Relaxed crystal structures

NaInSnS4 (Pmma), relaxed in r2SCAN:
{"group": "Pmma", "cell": {"a": 13.986, "b": 3.742, "c": 6.462}, "sites": [["In", "2a", 0, 0, 0], ["Sn", "2d", 0, 0.5, 0.5], ["Na", "2e", 0.25, 0, 0.6749], ["S", "4i", 0.1043, 0, 0.3394], ["S", "4j", 0.1043, 0.5, 0.8249]]}

NaInSnS4 (P4122), relaxed in r2SCAN:
{"group": "P4_122", "cell": {"a": 7.792, "c": 10.97}, "sites": [["In", "4a", 0, 0.2532, 0], ["Sn", "4b", 0.5, 0.2533, 0], ["Na", "4c", 0.2453, 0.2453, 0.375], ["S", "8d", 0.9678, 0.257, 0.241], ["S", "8d", 0.5183, 0.2574, 0.2354]]}

NaYSnS4 (P4122), relaxed in r2SCAN:
{"group": "P4_122", "cell": {"a": 7.984, "c": 11.036}, "sites": [["Y", "4a", 0, 0.2628, 0], ["Sn", "4b", 0.5, 0.2626, 0], ["Na", "4c", 0.2409, 0.2409, 0.375], ["S", "8d", 0.9573, 0.2644, 0.2483], ["S", "8d", 0.5105, 0.2671, 0.2319]]}

NaScSnS4 (P4122), relaxed in r2SCAN:
{"group": "P4_122", "cell": {"a": 7.778, "c": 10.84}, "sites": [["Sc", "4a", 0, 0.245, 0], ["Sn", "4b", 0.5, 0.2509, 0], ["Na", "4c", 0.2479, 0.2479, 0.375], ["S", "8d", 0.9693, 0.2542, 0.2401], ["S", "8d", 0.5237, 0.2533, 0.2361]]}

NaScSnS4 (Pmma), relaxed in r2SCAN:
{"group": "Pmma", "cell": {"a": 13.824, "b": 3.709, "c": 6.426}, "sites": [["Sc", "2a", 0, 0, 0], ["Sn", "2d", 0, 0.5, 0.5], ["Na", "2e", 0.25, 0, 0.6821], ["S", "4i", 0.1051, 0, 0.3384], ["S", "4j", 0.1044, 0.5, 0.832]]}

NaBiSnS4 (P4122), relaxed in r2SCAN:
{"group": "P4_122", "cell": {"a": 8.081, "c": 11.093}, "sites": [["Bi", "4a", 0, 0.2676, 0], ["Sn", "4b", 0.5, 0.2685, 0], ["Na", "4c", 0.2397, 0.2397, 0.375], ["S", "8d", 0.9521, 0.2705, 0.2541], ["S", "8d", 0.5064, 0.2736, 0.2314]]}

Na2MgSnS4 (P2/m), relaxed in r2SCAN:
{"group": "P2/m", "cell": {"a": 6.489, "b": 3.783, "c": 6.933, "beta": 107.78}, "sites": [["Mg", "1a", 0, 0, 0], ["Sn", "1e", 0.5, 0.5, 0], ["Na", "1f", 0, 0.5, 0.5], ["Na", "1g", 0.5, 0, 0.5], ["S", "2m", 0.7391, 0, 0.2204], ["S", "2n", 0.2477, 0.5, 0.2121]]}

NaLaSnS4 (P4122), relaxed in r2SCAN:
{"group": "P4_122", "cell": {"a": 8.223, "c": 11.133}, "sites": [["La", "4a", 0, 0.2841, 0], ["Sn", "4b", 0.5, 0.2734, 0], ["Na", "4c", 0.2343, 0.2343, 0.375], ["S", "8d", 0.9424, 0.2713, 0.2571], ["S", "8d", 0.4994, 0.2816, 0.2289]]}

NaBiSnS4 (P2/c), relaxed in r2SCAN:
{"group": "P2/c", "cell": {"a": 7.252, "b": 7.785, "c": 6.663, "beta": 109.01}, "sites": [["Bi", "2e", 0, 0.1265, 0.25], ["Sn", "2e", 0, 0.6218, 0.25], ["Na", "2f", 0.5, 0.8568, 0.25], ["S", "4g", 0.2288, 0.1411, 0.9802], ["S", "4g", 0.2139, 0.6067, 0.0161]]}

NaBiSnS4 (Pnma), relaxed in r2SCAN:
{"group": "Pnma", "cell": {"a": 11.824, "b": 3.862, "c": 14.414}, "sites": [["Na", "4c", 0.7452, 0.25, 0.6729], ["Sn", "4c", 0.4296, 0.25, 0.1], ["Bi", "4c", 0.4247, 0.25, 0.6068], ["S", "4c", 0.2368, 0.25, 0.1727], ["S", "4c", 0.1233, 0.25, 0.4834], ["S", "4c", 0.4963, 0.25, 0.7987], ["S", "4c", 0.4101, 0.25, 0.4154]]}

NaBiSnS4 (Pnma), relaxed in r2SCAN:
{"group": "Pnma", "cell": {"a": 12.499, "b": 3.826, "c": 14.047}, "sites": [["Na", "4c", 0.781, 0.25, 0.6733], ["Bi", "4c", 0.4062, 0.25, 0.095], ["Sn", "4c", 0.4643, 0.25, 0.6134], ["S", "4c", 0.1604, 0.25, 0.1631], ["S", "4c", 0.111, 0.25, 0.4437], ["S", "4c", 0.5778, 0.25, 0.766], ["S", "4c", 0.4016, 0.25, 0.4407]]}
